Relaxed structures from a DFT study of H2 adsorbed on Ru(0001) precovered with 2.5 acac per nm²

They can include metastable forms and reference structures, such as a clean host or a free molecule. Learned potentials proposed many of the starting structures, and made any amorphous part.

A slab (C20H30O8Ru100), relaxed in rev-vdW-DF2 with the first 50 atoms held:
158
Lattice="13.5531 0 0 -6.7765 11.7373 0 0 0 25" pbc="T T F"
Ru 0 1.565 6
Ru 2.711 1.565 6
Ru 5.421 1.565 6
Ru 8.132 1.565 6
Ru 10.842 1.565 6
Ru -1.355 3.912 6
Ru 1.355 3.912 6
Ru 4.066 3.912 6
Ru 6.777 3.912 6
Ru 9.487 3.912 6
Ru -2.711 6.26 6
Ru 0 6.26 6
Ru 2.711 6.26 6
Ru 5.421 6.26 6
Ru 8.132 6.26 6
Ru -4.066 8.607 6
Ru -1.355 8.607 6
Ru 1.355 8.607 6
Ru 4.066 8.607 6
Ru 6.776 8.607 6
Ru -5.421 10.955 6
Ru -2.711 10.955 6
Ru 0 10.955 6
Ru 2.711 10.955 6
Ru 5.421 10.955 6
Ru 1.355 0.782 8.138
Ru 4.066 0.782 8.138
Ru 6.777 0.782 8.138
Ru 9.487 0.782 8.138
Ru 12.198 0.782 8.138
Ru 0 3.13 8.138
Ru 2.711 3.13 8.138
Ru 5.421 3.13 8.138
Ru 8.132 3.13 8.138
Ru 10.843 3.13 8.138
Ru -1.355 5.477 8.138
Ru 1.355 5.477 8.138
Ru 4.066 5.477 8.138
Ru 6.777 5.477 8.138
Ru 9.487 5.477 8.138
Ru -2.711 7.825 8.138
Ru 0 7.825 8.138
Ru 2.711 7.825 8.138
Ru 5.421 7.825 8.138
Ru 8.132 7.825 8.138
Ru -4.066 10.172 8.138
Ru -1.355 10.172 8.138
Ru 1.355 10.172 8.138
Ru 4.066 10.172 8.138
Ru 6.777 10.172 8.138
Ru -4.082 8.617 10.248
Ru -0.011 1.557 10.275
Ru 2.713 1.558 10.269
Ru 5.427 1.57 10.267
Ru 8.135 1.555 10.29
Ru 10.85 1.566 10.303
Ru -1.356 3.913 10.286
Ru 1.359 3.92 10.284
Ru 4.06 3.916 10.266
Ru 6.764 3.917 10.268
Ru 9.488 3.911 10.286
Ru -2.714 6.254 10.271
Ru 0.004 6.259 10.276
Ru 2.716 6.253 10.278
Ru 5.418 6.255 10.284
Ru 8.143 6.263 10.279
Ru -1.333 8.606 10.272
Ru 1.35 8.61 10.287
Ru 4.07 8.608 10.263
Ru 6.784 8.601 10.255
Ru -5.417 10.946 10.254
Ru -2.712 10.946 10.272
Ru -0.001 10.96 10.283
Ru 2.697 10.957 10.286
Ru 5.426 10.96 10.273
Ru 1.394 0.739 12.291
Ru 4.048 0.762 12.298
Ru 2.716 3.081 12.324
Ru 5.425 3.144 12.308
Ru -1.337 5.494 12.344
Ru 6.772 5.498 12.307
Ru 9.476 5.483 12.342
Ru 0.019 7.809 12.311
Ru 2.729 7.846 12.313
Ru 5.429 7.822 12.299
Ru 4.05 10.139 12.294
Ru -4.052 10.19 12.3
Ru -1.384 10.151 12.345
Ru 12.225 0.736 12.377
Ru 6.766 0.791 12.355
Ru 9.496 0.766 12.361
Ru 0.021 3.103 12.358
Ru 8.086 3.134 12.355
Ru 10.841 3.128 12.381
Ru 1.4 5.487 12.363
Ru -2.692 7.833 12.354
Ru 8.105 7.852 12.372
Ru 6.758 10.168 12.437
Ru 4.111 5.478 12.484
Ru 1.35 10.133 12.466
H 0.667 3.232 14.139
H -2.459 7.431 14.062
H -3.125 7.997 14.064
H 7.489 3.254 14.232
H -1.882 10.201 14.344
O 12.512 0.299 14.391
O 6.821 0.485 14.389
O 2.979 2.814 14.422
O -1.329 5.336 14.405
O 9.447 5.323 14.405
O 1.865 5.477 14.369
C 3.158 5.821 14.449
C 0.234 10.902 14.412
C 6.685 11.075 14.422
O 9.663 0.55 14.461
C -1.431 4.037 14.499
C 9.576 4.03 14.539
O 7.954 8.004 14.514
C 6.215 9.655 14.456
C 10.85 3.351 14.568
C 4.24 4.829 14.622
H 2.854 7.961 14.661
C 1.561 10.327 14.666
H 1.596 0.662 14.835
H 5.158 9.607 14.762
C -0.204 3.274 14.898
C 3.964 3.451 14.929
H 10.857 2.333 14.963
C 8.351 3.29 14.995
C -0.937 10.116 14.963
H 5.134 5.226 15.11
C 7.046 8.635 15.112
H -0.711 9.056 15.128
C 2.612 11.219 15.079
H -0.421 2.251 15.223
C 3.377 7.131 15.179
H 1.525 9.376 15.202
H -4.864 10.682 15.198
C -5.636 11.467 15.216
H 8.536 2.265 15.325
H 4.442 7.386 15.251
H 5.358 1.913 15.471
H 0.339 3.868 15.653
H 7.876 3.895 15.786
H -1.243 10.595 15.912
C 4.776 2.716 15.96
H 2.937 7.051 16.192
H 4.337 11.423 16.336
H -5.936 11.663 16.266
C 3.34 10.966 16.372
H 5.46 3.377 16.508
C 6.856 8.363 16.578
H 3.406 9.89 16.592
H 4.085 2.23 16.666
H 7.304 7.399 16.853
H 5.793 8.388 16.856
H 7.354 9.161 17.157
H 2.764 11.429 17.194

A slab (C20H30O8Ru100), relaxed in rev-vdW-DF2 with the first 50 atoms held:
158
Lattice="13.5531 0 0 -6.7765 11.7373 0 0 0 25" pbc="T T F"
Ru 0 1.565 6
Ru 2.711 1.565 6
Ru 5.421 1.565 6
Ru 8.132 1.565 6
Ru 10.842 1.565 6
Ru -1.355 3.912 6
Ru 1.355 3.912 6
Ru 4.066 3.912 6
Ru 6.777 3.912 6
Ru 9.487 3.912 6
Ru -2.711 6.26 6
Ru 0 6.26 6
Ru 2.711 6.26 6
Ru 5.421 6.26 6
Ru 8.132 6.26 6
Ru -4.066 8.607 6
Ru -1.355 8.607 6
Ru 1.355 8.607 6
Ru 4.066 8.607 6
Ru 6.776 8.607 6
Ru -5.421 10.955 6
Ru -2.711 10.955 6
Ru 0 10.955 6
Ru 2.711 10.955 6
Ru 5.421 10.955 6
Ru 1.355 0.782 8.138
Ru 4.066 0.782 8.138
Ru 6.777 0.782 8.138
Ru 9.487 0.782 8.138
Ru 12.198 0.782 8.138
Ru 0 3.13 8.138
Ru 2.711 3.13 8.138
Ru 5.421 3.13 8.138
Ru 8.132 3.13 8.138
Ru 10.843 3.13 8.138
Ru -1.355 5.477 8.138
Ru 1.355 5.477 8.138
Ru 4.066 5.477 8.138
Ru 6.777 5.477 8.138
Ru 9.487 5.477 8.138
Ru -2.711 7.825 8.138
Ru 0 7.825 8.138
Ru 2.711 7.825 8.138
Ru 5.421 7.825 8.138
Ru 8.132 7.825 8.138
Ru -4.066 10.172 8.138
Ru -1.355 10.172 8.138
Ru 1.355 10.172 8.138
Ru 4.066 10.172 8.138
Ru 6.777 10.172 8.138
Ru -0.008 1.56 10.268
Ru 2.711 1.555 10.276
Ru 5.421 1.565 10.27
Ru 8.139 1.558 10.288
Ru 10.843 1.566 10.287
Ru -1.353 3.912 10.279
Ru 1.36 3.918 10.267
Ru 4.061 3.918 10.266
Ru 6.766 3.914 10.268
Ru 9.493 3.904 10.283
Ru -2.711 6.253 10.273
Ru 0.004 6.259 10.279
Ru 2.717 6.251 10.275
Ru 5.418 6.257 10.279
Ru 8.141 6.253 10.271
Ru -4.074 8.617 10.26
Ru -1.33 8.605 10.274
Ru 1.352 8.607 10.287
Ru 4.074 8.61 10.265
Ru 6.781 8.616 10.277
Ru -5.423 10.947 10.271
Ru -2.711 10.945 10.28
Ru 0.009 10.956 10.289
Ru 2.703 10.951 10.283
Ru 5.426 10.951 10.273
Ru 1.324 0.798 12.324
Ru 4.066 0.791 12.296
Ru 6.767 0.802 12.344
Ru 12.209 0.779 12.31
Ru 0.012 3.086 12.3
Ru 2.696 3.086 12.339
Ru 5.421 3.14 12.302
Ru 6.768 5.487 12.3
Ru 9.488 5.471 12.33
Ru -2.678 7.809 12.34
Ru 0.021 7.805 12.315
Ru 2.736 7.844 12.316
Ru 5.41 7.835 12.305
Ru 8.112 7.799 12.338
Ru 4.081 10.14 12.306
Ru -4.081 10.172 12.339
Ru 9.518 0.757 12.363
Ru 8.098 3.128 12.358
Ru 10.887 3.11 12.402
Ru -1.342 5.477 12.352
Ru 1.385 5.465 12.354
Ru -1.353 10.149 12.361
Ru 1.371 10.135 12.432
Ru 4.106 5.481 12.486
Ru 6.747 10.173 12.498
H -3.205 7.912 14.042
H -2.427 7.546 14.089
H 7.477 3.26 14.18
H -2.016 10.277 14.172
O 6.79 0.585 14.401
O 3.034 2.845 14.426
O 9.464 5.309 14.377
O 1.805 5.445 14.363
C 3.081 5.847 14.438
O 7.883 7.64 14.441
O -4.387 10.241 14.368
C -5.654 10.673 14.415
C 0.127 11.004 14.42
O 9.714 0.464 14.471
H 1.552 1.102 14.486
C 9.598 4.008 14.464
O -1.292 5.332 14.456
C 10.892 3.365 14.619
C 4.198 4.913 14.648
H 2.651 7.973 14.57
C 6.783 9.739 14.66
C 1.417 10.356 14.658
C 8.377 3.253 14.908
C -1.461 4.128 14.855
C -1.1 10.249 14.869
C 0.981 0.31 15.031
C 3.977 3.526 14.951
C 2.566 11.132 15.048
H -0.067 0.622 15.118
H 10.865 2.366 15.06
H 5.069 5.353 15.141
C 3.228 7.193 15.116
C 7.142 8.411 15.104
H 8.56 2.218 15.204
H 4.273 7.52 15.181
H -0.898 9.21 15.151
H 1.327 9.399 15.177
H 5.953 10.191 15.209
H 0.593 3.611 15.255
H 5.394 2.02 15.52
C -0.391 3.562 15.749
H 7.922 3.833 15.73
H -1.543 10.801 15.718
H 1.458 0.288 16.031
C 4.805 2.827 15.993
H -0.616 2.541 16.078
H 2.78 7.126 16.127
H 3.558 9.624 16.227
C 3.347 10.703 16.262
H 4.285 11.268 16.334
H 5.48 3.511 16.523
H 6.701 6.855 16.524
C 6.738 7.952 16.48
H -0.322 4.222 16.631
H 4.125 2.348 16.717
H 5.779 8.385 16.793
H 7.505 8.295 17.196
H 2.748 10.883 17.171

A slab (C20H30O8Ru100), relaxed in rev-vdW-DF2 with the first 50 atoms held:
158
Lattice="13.5531 0 0 -6.7765 11.7373 0 0 0 25" pbc="T T F"
Ru 0 1.565 6
Ru 2.711 1.565 6
Ru 5.421 1.565 6
Ru 8.132 1.565 6
Ru 10.842 1.565 6
Ru -1.355 3.912 6
Ru 1.355 3.912 6
Ru 4.066 3.912 6
Ru 6.777 3.912 6
Ru 9.487 3.912 6
Ru -2.711 6.26 6
Ru 0 6.26 6
Ru 2.711 6.26 6
Ru 5.421 6.26 6
Ru 8.132 6.26 6
Ru -4.066 8.607 6
Ru -1.355 8.607 6
Ru 1.355 8.607 6
Ru 4.066 8.607 6
Ru 6.776 8.607 6
Ru -5.421 10.955 6
Ru -2.711 10.955 6
Ru 0 10.955 6
Ru 2.711 10.955 6
Ru 5.421 10.955 6
Ru 1.355 0.782 8.138
Ru 4.066 0.782 8.138
Ru 6.777 0.782 8.138
Ru 9.487 0.782 8.138
Ru 12.198 0.782 8.138
Ru 0 3.13 8.138
Ru 2.711 3.13 8.138
Ru 5.421 3.13 8.138
Ru 8.132 3.13 8.138
Ru 10.843 3.13 8.138
Ru -1.355 5.477 8.138
Ru 1.355 5.477 8.138
Ru 4.066 5.477 8.138
Ru 6.777 5.477 8.138
Ru 9.487 5.477 8.138
Ru -2.711 7.825 8.138
Ru 0 7.825 8.138
Ru 2.711 7.825 8.138
Ru 5.421 7.825 8.138
Ru 8.132 7.825 8.138
Ru -4.066 10.172 8.138
Ru -1.355 10.172 8.138
Ru 1.355 10.172 8.138
Ru 4.066 10.172 8.138
Ru 6.777 10.172 8.138
Ru 8.129 1.558 10.246
Ru 8.14 6.249 10.248
Ru -0.004 1.568 10.279
Ru 2.714 1.565 10.28
Ru 5.423 1.572 10.271
Ru 10.84 1.577 10.271
Ru -1.362 3.912 10.284
Ru 1.355 3.916 10.276
Ru 4.066 3.908 10.287
Ru 6.764 3.92 10.292
Ru 9.492 3.921 10.294
Ru -2.729 6.27 10.275
Ru 0.001 6.268 10.281
Ru 2.707 6.268 10.279
Ru 5.433 6.262 10.274
Ru -4.066 8.611 10.259
Ru -1.351 8.611 10.278
Ru 1.351 8.601 10.274
Ru 4.065 8.614 10.273
Ru 6.782 8.614 10.271
Ru -5.439 10.949 10.273
Ru -2.71 10.961 10.278
Ru -0.004 10.953 10.263
Ru 2.712 10.953 10.268
Ru 5.423 10.96 10.287
Ru 6.82 0.745 12.311
Ru 9.459 0.733 12.306
Ru -0.001 3.13 12.329
Ru 2.709 3.133 12.328
Ru -1.389 5.503 12.34
Ru 1.345 5.492 12.328
Ru 6.789 5.509 12.318
Ru 5.402 7.838 12.29
Ru -2.712 7.868 12.304
Ru -4.027 10.153 12.296
Ru -1.363 10.176 12.318
Ru 1.346 10.209 12.315
Ru 4.035 10.185 12.311
Ru 1.368 0.75 12.359
Ru 4.09 0.761 12.354
Ru 12.164 0.767 12.387
Ru 5.442 3.125 12.406
Ru 8.13 3.14 12.365
Ru 10.838 3.123 12.364
Ru 4.097 5.508 12.356
Ru 9.48 5.528 12.377
Ru -0.02 7.865 12.425
Ru 2.726 7.859 12.358
Ru 8.122 7.852 12.428
Ru 6.77 10.128 12.381
H 8.21 2.482 13.96
H 2.035 0.819 14.112
H 8.22 3.408 14.066
H 3.705 6.02 14.149
H -1.622 4.981 14.178
C -0.101 1.616 14.415
O -0.021 2.924 14.365
O 2.872 3.215 14.366
C 4.055 3.771 14.441
O 1.167 5.669 14.355
C 0.108 6.453 14.411
C 7.397 7.237 14.383
C 7.942 8.668 14.4
O 7.011 9.645 14.392
O 4.28 0.78 14.491
O 10.756 2.884 14.509
O 9.246 5.713 14.515
O 2.627 8.103 14.495
C 12.166 0.944 14.595
C 5.256 2.979 14.639
C 0.243 7.891 14.637
H 6.342 7.276 14.702
C 1.128 0.863 14.834
C 5.217 1.563 14.878
C 4.097 5.213 14.873
C -1.172 5.792 14.856
C 11.019 1.731 14.972
C 8.171 6.174 15.009
C 1.53 8.412 15.045
H -3.933 9.912 14.994
H 6.821 0.173 15.119
H 6.095 3.506 15.095
H -1.967 6.495 15.123
H -0.615 8.361 15.127
H 5.451 11.688 15.05
H 5.083 5.523 15.229
H -5.865 11.58 15.165
H -3.683 8.172 15.293
C -4.432 8.977 15.305
H 9.408 0.449 15.509
H 1.643 1.47 15.597
H 3.323 5.35 15.647
C 6.289 0.931 15.725
H -0.924 5.128 15.704
C 10.081 1.171 16.009
H 7.011 1.655 16.121
H 0.782 10.051 16.222
H -4.801 9.121 16.339
C 1.587 9.303 16.255
H 2.564 9.798 16.318
H 9.471 1.979 16.433
H 7.961 4.58 16.445
C 7.788 5.664 16.374
H 5.797 0.4 16.557
H 6.751 5.907 16.638
H 10.619 0.635 16.803
H 8.445 6.148 17.118
H 1.428 8.697 17.163

A slab (C20H30O8Ru100), relaxed in rev-vdW-DF2 with the first 50 atoms held:
158
Lattice="13.5531 0 0 -6.7765 11.7373 0 0 0 25" pbc="T T F"
Ru 0 1.565 6
Ru 2.711 1.565 6
Ru 5.421 1.565 6
Ru 8.132 1.565 6
Ru 10.842 1.565 6
Ru -1.355 3.912 6
Ru 1.355 3.912 6
Ru 4.066 3.912 6
Ru 6.777 3.912 6
Ru 9.487 3.912 6
Ru -2.711 6.26 6
Ru 0 6.26 6
Ru 2.711 6.26 6
Ru 5.421 6.26 6
Ru 8.132 6.26 6
Ru -4.066 8.607 6
Ru -1.355 8.607 6
Ru 1.355 8.607 6
Ru 4.066 8.607 6
Ru 6.776 8.607 6
Ru -5.421 10.955 6
Ru -2.711 10.955 6
Ru 0 10.955 6
Ru 2.711 10.955 6
Ru 5.421 10.955 6
Ru 1.355 0.782 8.138
Ru 4.066 0.782 8.138
Ru 6.777 0.782 8.138
Ru 9.487 0.782 8.138
Ru 12.198 0.782 8.138
Ru 0 3.13 8.138
Ru 2.711 3.13 8.138
Ru 5.421 3.13 8.138
Ru 8.132 3.13 8.138
Ru 10.843 3.13 8.138
Ru -1.355 5.477 8.138
Ru 1.355 5.477 8.138
Ru 4.066 5.477 8.138
Ru 6.777 5.477 8.138
Ru 9.487 5.477 8.138
Ru -2.711 7.825 8.138
Ru 0 7.825 8.138
Ru 2.711 7.825 8.138
Ru 5.421 7.825 8.138
Ru 8.132 7.825 8.138
Ru -4.066 10.172 8.138
Ru -1.355 10.172 8.138
Ru 1.355 10.172 8.138
Ru 4.066 10.172 8.138
Ru 6.777 10.172 8.138
Ru 0.014 1.572 10.273
Ru 2.712 1.559 10.258
Ru 5.432 1.563 10.283
Ru 8.125 1.568 10.255
Ru 10.852 1.573 10.254
Ru -1.358 3.913 10.323
Ru 1.34 3.903 10.278
Ru 4.063 3.904 10.275
Ru 6.762 3.917 10.253
Ru 9.486 3.907 10.27
Ru -2.709 6.263 10.285
Ru -0.007 6.258 10.289
Ru 2.716 6.258 10.281
Ru 5.415 6.263 10.272
Ru 8.117 6.271 10.268
Ru -4.062 8.612 10.282
Ru -1.36 8.607 10.276
Ru 1.359 8.598 10.285
Ru 4.068 8.597 10.278
Ru 6.772 8.606 10.289
Ru -5.412 10.949 10.254
Ru 2.701 10.948 10.259
Ru -2.72 10.962 10.267
Ru 0.007 10.955 10.275
Ru 5.43 10.956 10.268
Ru 4.094 0.795 12.311
Ru 9.51 0.781 12.324
Ru 12.175 0.773 12.29
Ru 2.747 3.092 12.3
Ru 5.417 3.109 12.311
Ru 8.154 3.159 12.331
Ru 4.083 5.429 12.34
Ru 6.796 5.468 12.3
Ru 0.004 7.836 12.344
Ru 2.745 7.811 12.338
Ru 8.12 7.846 12.312
Ru -1.379 10.198 12.312
Ru 1.358 10.181 12.348
Ru 4.102 10.209 12.323
Ru 6.787 10.18 12.301
Ru 1.335 0.786 12.443
Ru 6.781 0.778 12.426
Ru 0.004 3.077 12.387
Ru 10.766 3.106 12.363
Ru 1.373 5.442 12.358
Ru -1.369 5.472 12.398
Ru 9.44 5.498 12.351
Ru -2.721 7.848 12.353
Ru -4.072 10.204 12.384
Ru 5.466 7.811 12.466
O 9.208 2.777 14.097
H 2.014 5.542 14.153
C 9.06 1.393 14.349
H 8.849 5.636 14.263
O 3.099 7.782 14.341
C 1.178 1.669 14.431
O 0.2 2.604 14.401
O -2.744 7.662 14.419
O 0.019 7.655 14.385
C 4.353 8.227 14.422
O 1.274 10.401 14.369
H 3.872 10.381 14.377
C 0.753 0.236 14.454
C 7.615 1.023 14.494
O 4.368 5.231 14.453
C -0.08 6.357 14.501
O -4.244 10.36 14.519
C -1.352 5.678 14.587
C -2.618 6.368 14.554
C 0.418 11.4 14.568
C 5.483 7.336 14.671
H -1.365 10.144 14.712
H 13.25 0.172 14.764
H 2.846 3.025 14.829
C 1.144 5.593 14.909
H 6.972 1.765 14.989
H -1.345 4.668 15.004
C 9.717 5.622 15.012
C 5.302 5.939 14.958
C 4.454 9.624 14.976
H 5.488 9.966 15.093
C -5.175 10.965 15.109
H 3.178 1.318 15.229
C 2.398 2.093 15.226
H 0.915 4.574 15.237
H 6.345 7.8 15.157
C -0.872 10.993 15.237
H 5.196 0.09 15.321
H 11.016 1.167 15.273
H 9.901 4.579 15.291
H 6.808 4.492 15.416
C 9.952 1 15.51
H 1.681 6.185 15.669
H 9.269 6.191 15.844
H 3.013 11.691 15.79
C 6.197 5.244 15.949
H 3.929 9.646 15.95
H -0.632 10.6 16.242
H 2.089 2.305 16.269
H 9.694 1.632 16.382
H 6.857 5.935 16.486
H 1.438 8.728 16.488
C -5.409 10.646 16.558
H 5.568 4.695 16.666
H 7.105 10.31 16.71
H -4.715 9.867 16.896
H 1.499 8.684 17.24
H -5.285 11.554 17.172

A slab (C20H30O8Ru100), relaxed in rev-vdW-DF2 with the first 50 atoms held:
158
Lattice="13.5531 0 0 -6.7765 11.7373 0 0 0 25" pbc="T T F"
Ru 0 1.565 6
Ru 2.711 1.565 6
Ru 5.421 1.565 6
Ru 8.132 1.565 6
Ru 10.842 1.565 6
Ru -1.355 3.912 6
Ru 1.355 3.912 6
Ru 4.066 3.912 6
Ru 6.777 3.912 6
Ru 9.487 3.912 6
Ru -2.711 6.26 6
Ru 0 6.26 6
Ru 2.711 6.26 6
Ru 5.421 6.26 6
Ru 8.132 6.26 6
Ru -4.066 8.607 6
Ru -1.355 8.607 6
Ru 1.355 8.607 6
Ru 4.066 8.607 6
Ru 6.776 8.607 6
Ru -5.421 10.955 6
Ru -2.711 10.955 6
Ru 0 10.955 6
Ru 2.711 10.955 6
Ru 5.421 10.955 6
Ru 1.355 0.782 8.138
Ru 4.066 0.782 8.138
Ru 6.777 0.782 8.138
Ru 9.487 0.782 8.138
Ru 12.198 0.782 8.138
Ru 0 3.13 8.138
Ru 2.711 3.13 8.138
Ru 5.421 3.13 8.138
Ru 8.132 3.13 8.138
Ru 10.843 3.13 8.138
Ru -1.355 5.477 8.138
Ru 1.355 5.477 8.138
Ru 4.066 5.477 8.138
Ru 6.777 5.477 8.138
Ru 9.487 5.477 8.138
Ru -2.711 7.825 8.138
Ru 0 7.825 8.138
Ru 2.711 7.825 8.138
Ru 5.421 7.825 8.138
Ru 8.132 7.825 8.138
Ru -4.066 10.172 8.138
Ru -1.355 10.172 8.138
Ru 1.355 10.172 8.138
Ru 4.066 10.172 8.138
Ru 6.777 10.172 8.138
Ru 2.721 1.546 10.242
Ru 10.841 1.556 10.244
Ru 0.001 1.563 10.272
Ru 5.412 1.569 10.277
Ru 8.143 1.573 10.274
Ru -1.368 3.919 10.268
Ru 1.345 3.92 10.254
Ru 4.086 3.923 10.25
Ru 6.772 3.895 10.281
Ru 9.488 3.917 10.261
Ru -2.696 6.248 10.287
Ru 0.001 6.262 10.304
Ru 2.713 6.264 10.274
Ru 5.422 6.267 10.269
Ru 8.139 6.265 10.277
Ru -4.064 8.601 10.283
Ru -1.344 8.613 10.274
Ru 1.36 8.613 10.283
Ru 4.073 8.613 10.284
Ru 6.782 8.61 10.284
Ru -5.415 10.943 10.277
Ru -2.71 10.941 10.288
Ru -0.002 10.959 10.273
Ru 2.704 10.961 10.287
Ru 5.422 10.959 10.291
Ru 1.354 0.815 12.298
Ru 6.788 0.793 12.305
Ru 12.22 0.815 12.316
Ru 0.04 3.114 12.295
Ru 2.699 3.116 12.298
Ru 8.129 3.125 12.314
Ru 4.017 5.483 12.321
Ru 9.478 5.452 12.302
Ru -0.003 7.823 12.314
Ru 5.427 7.808 12.343
Ru 8.133 7.821 12.342
Ru -1.33 10.171 12.307
Ru 4.059 10.194 12.342
Ru 4.071 0.782 12.362
Ru 9.475 0.828 12.364
Ru 5.422 3.11 12.426
Ru 10.855 3.141 12.431
Ru -1.337 5.438 12.406
Ru 1.424 5.469 12.367
Ru 6.819 5.45 12.378
Ru -2.653 7.807 12.365
Ru 2.693 7.84 12.392
Ru -4.048 10.172 12.401
Ru 1.323 10.189 12.361
Ru 6.783 10.208 12.358
H 7.293 5.108 14.016
O 2.964 5.088 14.108
H 6.6 5.707 14.079
H -2.435 7.252 14.223
C 3.113 3.697 14.315
H 5.957 7.993 14.253
O 4.229 0.963 14.411
C 11.569 2.417 14.367
C 11.125 3.873 14.421
O -1.449 4.808 14.401
O 8.346 7.932 14.4
C -4.153 8.729 14.415
C 3.822 8.677 14.442
O 3.959 9.984 14.382
O 9.659 0.969 14.486
C 4.557 3.347 14.494
O 1.077 9.947 14.49
O 6.911 10.491 14.485
C 5.027 2.009 14.611
C 2.524 8.037 14.594
C -4.269 10.176 14.597
H -0.926 2.36 14.674
H 6.861 0.857 14.858
C 5.03 7.904 14.909
C -2.866 8.094 14.879
C 10.738 1.384 14.994
H 5.168 4.11 14.994
H 9.538 5.208 15.043
H 2.563 7.033 15.029
C 1.388 8.835 15.005
H -3.392 10.65 15.046
H 4.808 6.853 15.121
H -2.079 8.825 15.087
C -5.533 10.713 15.05
H 1.135 3.554 15.166
C 6.311 1.69 15.339
H 9.18 3.479 15.323
C 9.974 4.238 15.338
H 2.175 2.109 15.416
H 6.977 2.56 15.41
C 2.158 3.204 15.38
H 0.081 7.365 15.837
H -3.09 7.501 15.785
H 5.422 8.409 15.811
C 0.556 8.314 16.145
H 4.955 11.603 16.06
H 0.5 0.582 16.284
C 11.155 0.777 16.299
C -5.551 11.497 16.334
H 6.053 1.344 16.357
H 2.459 3.599 16.372
H 10.358 4.346 16.371
H -0.215 9.042 16.423
H 2.221 0.146 16.583
H 10.264 0.461 16.858
H 11.776 1.457 16.898
H 1.191 8.085 17.015
H -5.87 10.818 17.145

A slab (C20H30O8Ru100), relaxed in rev-vdW-DF2 with the first 50 atoms held:
158
Lattice="13.5531 0 0 -6.7765 11.7373 0 0 0 27.5" pbc="T T F"
Ru 0 1.565 6
Ru 2.711 1.565 6
Ru 5.421 1.565 6
Ru 8.132 1.565 6
Ru 10.842 1.565 6
Ru -1.355 3.912 6
Ru 1.355 3.912 6
Ru 4.066 3.912 6
Ru 6.777 3.912 6
Ru 9.487 3.912 6
Ru -2.711 6.26 6
Ru 0 6.26 6
Ru 2.711 6.26 6
Ru 5.421 6.26 6
Ru 8.132 6.26 6
Ru -4.066 8.607 6
Ru -1.355 8.607 6
Ru 1.355 8.607 6
Ru 4.066 8.607 6
Ru 6.776 8.607 6
Ru -5.421 10.955 6
Ru -2.711 10.955 6
Ru 0 10.955 6
Ru 2.711 10.955 6
Ru 5.421 10.955 6
Ru 1.355 0.782 8.138
Ru 4.066 0.782 8.138
Ru 6.777 0.782 8.138
Ru 9.487 0.782 8.138
Ru 12.198 0.782 8.138
Ru 0 3.13 8.138
Ru 2.711 3.13 8.138
Ru 5.421 3.13 8.138
Ru 8.132 3.13 8.138
Ru 10.843 3.13 8.138
Ru -1.355 5.477 8.138
Ru 1.355 5.477 8.138
Ru 4.066 5.477 8.138
Ru 6.777 5.477 8.138
Ru 9.487 5.477 8.138
Ru -2.711 7.825 8.138
Ru 0 7.825 8.138
Ru 2.711 7.825 8.138
Ru 5.421 7.825 8.138
Ru 8.132 7.825 8.138
Ru -4.066 10.172 8.138
Ru -1.355 10.172 8.138
Ru 1.355 10.172 8.138
Ru 4.066 10.172 8.138
Ru 6.777 10.172 8.138
Ru 0.014 1.573 10.274
Ru 2.712 1.56 10.258
Ru 5.433 1.564 10.284
Ru 8.126 1.566 10.253
Ru 10.852 1.573 10.256
Ru -1.355 3.914 10.325
Ru 1.339 3.904 10.279
Ru 4.063 3.906 10.275
Ru 6.759 3.916 10.257
Ru 9.487 3.909 10.264
Ru -2.708 6.263 10.279
Ru -0.009 6.26 10.29
Ru 2.715 6.259 10.281
Ru 5.415 6.266 10.271
Ru 8.12 6.272 10.261
Ru -4.063 8.613 10.286
Ru -1.362 8.608 10.279
Ru 1.358 8.599 10.287
Ru 4.068 8.597 10.279
Ru 6.771 8.606 10.289
Ru -5.411 10.949 10.254
Ru 2.7 10.949 10.258
Ru -2.721 10.961 10.269
Ru 0.006 10.956 10.276
Ru 5.43 10.956 10.268
Ru 4.095 0.797 12.312
Ru 9.513 0.788 12.325
Ru 12.176 0.773 12.29
Ru 2.747 3.094 12.3
Ru 5.416 3.11 12.312
Ru 8.161 3.177 12.334
Ru 4.084 5.431 12.341
Ru 6.817 5.475 12.302
Ru 9.436 5.499 12.303
Ru -0.001 7.837 12.344
Ru 2.746 7.813 12.34
Ru 8.128 7.824 12.316
Ru -1.379 10.2 12.313
Ru 4.101 10.21 12.323
Ru 6.786 10.181 12.302
Ru 1.336 0.79 12.442
Ru 6.783 0.781 12.432
Ru 0.005 3.078 12.388
Ru 10.76 3.118 12.368
Ru 1.37 5.443 12.358
Ru -1.392 5.474 12.405
Ru -2.726 7.837 12.365
Ru -4.07 10.205 12.386
Ru 1.358 10.185 12.35
Ru 5.468 7.81 12.475
O 9.232 2.811 14.098
H 2.013 5.551 14.138
C 9.084 1.422 14.345
O 3.101 7.783 14.342
C 0.724 0.227 14.441
C 1.177 1.658 14.428
O 0.21 2.604 14.401
O 0.017 7.662 14.382
C 4.357 8.222 14.426
O 1.284 10.425 14.368
H 3.894 10.378 14.388
C 7.639 1.052 14.492
O 4.355 5.228 14.454
C -0.09 6.362 14.479
O -2.745 7.681 14.458
O -4.268 10.358 14.514
C -1.372 5.698 14.607
C 0.434 11.43 14.568
C -2.612 6.424 14.722
C 5.483 7.324 14.675
H -1.351 10.183 14.736
H 13.22 0.186 14.75
H 2.851 2.99 14.86
C 1.131 5.593 14.884
H 6.996 1.797 14.985
H -1.358 4.691 15.032
C 5.284 5.93 14.973
C 4.462 9.615 14.99
H 8.837 6.151 15.063
H 5.497 9.948 15.121
C -5.226 10.937 15.09
H 3.166 1.275 15.235
C 2.393 2.057 15.241
H 0.904 4.573 15.208
H 6.344 7.782 15.169
H 5.222 0.132 15.341
H 11.04 1.202 15.267
H 9.806 4.657 15.34
C -0.85 11.031 15.253
H 6.869 4.579 15.419
C 9.794 5.752 15.432
C 9.977 1.026 15.504
H 1.664 6.185 15.648
H 3.045 11.714 15.774
C 6.166 5.231 15.97
H 3.926 9.634 15.958
H 2.077 2.254 16.284
H -0.6 10.644 16.258
H 9.716 1.65 16.381
H 9.879 6.018 16.503
C -5.482 10.582 16.529
H 5.545 4.575 16.597
H 6.74 5.925 16.597
H -5.184 9.544 16.729
H 7.023 10.749 16.81
H -4.865 11.241 17.166
H 8.301 7.278 18.597
H 7.686 7.596 18.886
